Relaxed crystal structures

CaPd5Si (P4/mmm), relaxed in r2SCAN:
{"group": "P4/mmm", "cell": {"a": 4.001, "c": 7.129}, "sites": [["Ca", "1a", 0, 0, 0], ["Pd", "1c", 0.5, 0.5, 0], ["Pd", "4i", 0, 0.5, 0.3041], ["Si", "1d", 0.5, 0.5, 0.5]]}

Pd3Bi2 (Ibam), relaxed in r2SCAN:
{"group": "Ibam", "cell": {"a": 6.67, "b": 11.392, "c": 5.432}, "sites": [["Pd", "4a", 0, 0, 0.25], ["Pd", "8j", 0.1417, 0.4039, 0], ["Bi", "8j", 0.2441, 0.1559, 0]]}

Pd3Bi2 (Cmcm), relaxed in r2SCAN:
{"group": "Cmcm", "cell": {"a": 4.068, "b": 13.017, "c": 7.874}, "sites": [["Bi", "4a", 0, 0, 0], ["Bi", "4c", 0, 0.2525, 0.25], ["Pd", "4c", 0, 0.4669, 0.25], ["Pd", "8f", 0, 0.6556, 0.0649]]}

LiPd6Al (P4/mmm), relaxed in r2SCAN:
{"group": "P4/mmm", "cell": {"a": 5.458, "c": 3.873}, "sites": [["Li", "1a", 0, 0, 0], ["Pd", "2f", 0, 0.5, 0], ["Pd", "4k", 0.2536, 0.2536, 0.5], ["Al", "1c", 0.5, 0.5, 0]]}

LiPd6Al (Fm-3m), relaxed in r2SCAN:
{"group": "Fm-3m", "cell": {"a": 7.726}, "sites": [["Li", "4a", 0, 0, 0], ["Al", "4b", 0.5, 0.5, 0.5], ["Pd", "24d", 0, 0.25, 0.25]]}

CaPd5Ge (P4/mmm), relaxed in r2SCAN:
{"group": "P4/mmm", "cell": {"a": 4.055, "c": 7.148}, "sites": [["Ca", "1a", 0, 0, 0], ["Pd", "1c", 0.5, 0.5, 0], ["Pd", "4i", 0, 0.5, 0.2969], ["Ge", "1d", 0.5, 0.5, 0.5]]}
